Relaxed structures: Ag3SO4F

In Ag3SO4F, a fraction x of the Ag atoms was replaced by Li. Every composition used one cell of 9 atoms with 3 of these sites, and the atoms and the lattice relaxed.

Ag3SO4F (P-43m), relaxed in MS-B86bl (VASP):
{"group": "P-43m", "cell": {"a": 5.098}, "sites": [["Ag", "3c", 0, 0.5, 0.5], ["F", "1b", 0.5, 0.5, 0.5], ["O", "4e", 0.1691, 0.1691, 0.1691], ["S", "1a", 0, 0, 0]]}

Ag3SO4F (P-43m), relaxed in TPSS (VASP):
{"group": "P-43m", "cell": {"a": 5.028}, "sites": [["Ag", "3c", 0, 0.5, 0.5], ["F", "1b", 0.5, 0.5, 0.5], ["O", "4e", 0.172, 0.172, 0.172], ["S", "1a", 0, 0, 0]]}

Ag3SO4F (P-43m), relaxed in HSE03+SOC (our DFT code):
{"group": "P-43m", "cell": {"a": 5.058}, "sites": [["Ag", "3c", 0, 0.5, 0.5], ["F", "1b", 0.5, 0.5, 0.5], ["O", "4e", 0.1689, 0.1689, 0.1689], ["S", "1a", 0, 0, 0]]}

Ag3SO4F (P-43m), relaxed in BLYP (SIESTA):
{"group": "P-43m", "cell": {"a": 5.168}, "sites": [["Ag", "3c", 0, 0.5, 0.5], ["F", "1b", 0.5, 0.5, 0.5], ["O", "4e", 0.1716, 0.1716, 0.1716], ["S", "1a", 0, 0, 0]]}

LiAg2SO4F (P-42m), unstable to distortion according to a learned potential, relaxed in PBEsol (Quantum ESPRESSO):
{"group": "P-42m", "cell": {"a": 4.542, "c": 5.483}, "sites": [["Ag", "2f", 0, 0.5, 0.5], ["F", "1b", 0.5, 0.5, 0.5], ["Li", "1d", 0.5, 0.5, 0], ["O", "4n", 0.1922, 0.1922, 0.8475], ["S", "1a", 0, 0, 0]]}

LiAg2SO4F (P-42m), unstable to distortion according to a learned potential, relaxed in r2SCAN (our DFT code):
{"group": "P-42m", "cell": {"a": 4.555, "c": 5.56}, "sites": [["Ag", "2f", 0, 0.5, 0.5], ["F", "1b", 0.5, 0.5, 0.5], ["Li", "1d", 0.5, 0.5, 0], ["O", "4n", 0.191, 0.191, 0.8497], ["S", "1a", 0, 0, 0]]}

LiAg2SO4F (P-42m), unstable to distortion according to a learned potential, relaxed in optB86b-vdW (VASP):
{"group": "P-42m", "cell": {"a": 4.567, "c": 5.537}, "sites": [["Ag", "2f", 0, 0.5, 0.5], ["F", "1b", 0.5, 0.5, 0.5], ["Li", "1d", 0.5, 0.5, 0], ["O", "4n", 0.1923, 0.1923, 0.8488], ["S", "1a", 0, 0, 0]]}

LiAg2SO4F (P-42m), unstable to distortion according to a learned potential, relaxed in MS-B86bl (VASP):
{"group": "P-42m", "cell": {"a": 4.619, "c": 5.723}, "sites": [["Ag", "2f", 0, 0.5, 0.5], ["F", "1b", 0.5, 0.5, 0.5], ["Li", "1d", 0.5, 0.5, 0], ["O", "4n", 0.189, 0.189, 0.1472], ["S", "1a", 0, 0, 0]]}

LiAg2SO4F (P-42m), unstable to distortion according to a learned potential, relaxed in TPSS (VASP):
{"group": "P-42m", "cell": {"a": 4.575, "c": 5.628}, "sites": [["Ag", "2f", 0, 0.5, 0.5], ["F", "1b", 0.5, 0.5, 0.5], ["Li", "1d", 0.5, 0.5, 0], ["O", "4n", 0.1915, 0.1915, 0.1498], ["S", "1a", 0, 0, 0]]}

LiAg2SO4F (P-42m), unstable to distortion according to a learned potential, relaxed in HSE03+SOC (our DFT code):
{"group": "P-42m", "cell": {"a": 4.609, "c": 5.597}, "sites": [["Ag", "2f", 0, 0.5, 0.5], ["F", "1b", 0.5, 0.5, 0.5], ["Li", "1d", 0.5, 0.5, 0], ["O", "4n", 0.1877, 0.1877, 0.1491], ["S", "1a", 0, 0, 0]]}

LiAg2SO4F (P-42m), unstable to distortion according to a learned potential, relaxed in BLYP (SIESTA):
{"group": "P-42m", "cell": {"a": 4.733, "c": 5.653}, "sites": [["Ag", "2f", 0, 0.5, 0.5], ["F", "1b", 0.5, 0.5, 0.5], ["Li", "1d", 0.5, 0.5, 0], ["O", "4n", 0.1898, 0.1898, 0.8471], ["S", "1a", 0, 0, 0]]}

Li2AgSO4F (P-42m), unstable to distortion according to a learned potential, relaxed in PBEsol (Quantum ESPRESSO):
{"group": "P-42m", "cell": {"a": 4.763, "c": 4.618}, "sites": [["Ag", "1d", 0.5, 0.5, 0], ["F", "1b", 0.5, 0.5, 0.5], ["Li", "2f", 0, 0.5, 0.5], ["O", "4n", 0.1759, 0.1759, 0.195], ["S", "1a", 0, 0, 0]]}

Li2AgSO4F (P-42m), unstable to distortion according to a learned potential, relaxed in r2SCAN (our DFT code):
{"group": "P-42m", "cell": {"a": 4.795, "c": 4.626}, "sites": [["Ag", "1d", 0.5, 0.5, 0], ["F", "1b", 0.5, 0.5, 0.5], ["Li", "2f", 0, 0.5, 0.5], ["O", "4n", 0.1744, 0.1744, 0.1939], ["S", "1a", 0, 0, 0]]}

Li2AgSO4F (P-42m), unstable to distortion according to a learned potential, relaxed in HSE03+SOC (our DFT code):
{"group": "P-42m", "cell": {"a": 4.826, "c": 4.653}, "sites": [["Ag", "1d", 0.5, 0.5, 0], ["F", "1b", 0.5, 0.5, 0.5], ["Li", "2f", 0, 0.5, 0.5], ["O", "4n", 0.1729, 0.1729, 0.1914], ["S", "1a", 0, 0, 0]]}

Li2AgSO4F (P-42m), unstable to distortion according to a learned potential, relaxed in BLYP (SIESTA):
{"group": "P-42m", "cell": {"a": 4.937, "c": 4.74}, "sites": [["Ag", "1d", 0.5, 0.5, 0], ["F", "1b", 0.5, 0.5, 0.5], ["Li", "2f", 0, 0.5, 0.5], ["O", "4n", 0.175, 0.175, 0.8045], ["S", "1a", 0, 0, 0]]}

Li3SO4F (P-43m), unstable to distortion according to a learned potential, relaxed in HSE06 (our DFT code):
{"group": "P-43m", "cell": {"a": 4.506}, "sites": [["F", "1b", 0.5, 0.5, 0.5], ["Li", "3c", 0, 0.5, 0.5], ["O", "4e", 0.1885, 0.1885, 0.1885], ["S", "1a", 0, 0, 0]]}

Li3SO4F (P-43m), unstable to distortion according to a learned potential, relaxed in r2SCAN (our DFT code):
{"group": "P-43m", "cell": {"a": 4.495}, "sites": [["F", "1b", 0.5, 0.5, 0.5], ["Li", "3c", 0, 0.5, 0.5], ["O", "4e", 0.1898, 0.1898, 0.1898], ["S", "1a", 0, 0, 0]]}

Li3SO4F (P-43m), unstable to distortion according to a learned potential, relaxed in optB86b-vdW (VASP):
{"group": "P-43m", "cell": {"a": 4.513}, "sites": [["F", "1b", 0.5, 0.5, 0.5], ["Li", "3c", 0, 0.5, 0.5], ["O", "4e", 0.1902, 0.1902, 0.1902], ["S", "1a", 0, 0, 0]]}

Li3SO4F (P-43m), unstable to distortion according to a learned potential, relaxed in MS-B86bl (VASP):
{"group": "P-43m", "cell": {"a": 4.571}, "sites": [["F", "1b", 0.5, 0.5, 0.5], ["Li", "3c", 0, 0.5, 0.5], ["O", "4e", 0.1875, 0.1875, 0.1875], ["S", "1a", 0, 0, 0]]}

Li3SO4F (P-43m), unstable to distortion according to a learned potential, relaxed in TPSS (VASP):
{"group": "P-43m", "cell": {"a": 4.53}, "sites": [["F", "1b", 0.5, 0.5, 0.5], ["Li", "3c", 0, 0.5, 0.5], ["O", "4e", 0.1897, 0.1897, 0.1897], ["S", "1a", 0, 0, 0]]}

Li3SO4F (P-43m), unstable to distortion according to a learned potential, relaxed in HSE03+SOC (our DFT code):
{"group": "P-43m", "cell": {"a": 4.507}, "sites": [["F", "1b", 0.5, 0.5, 0.5], ["Li", "3c", 0, 0.5, 0.5], ["O", "4e", 0.1885, 0.1885, 0.1885], ["S", "1a", 0, 0, 0]]}

Li3SO4F (P-43m), unstable to distortion according to a learned potential, relaxed in BLYP (SIESTA):
{"group": "P-43m", "cell": {"a": 4.603}, "sites": [["F", "1b", 0.5, 0.5, 0.5], ["Li", "3c", 0, 0.5, 0.5], ["O", "4e", 0.1913, 0.1913, 0.1913], ["S", "1a", 0, 0, 0]]}
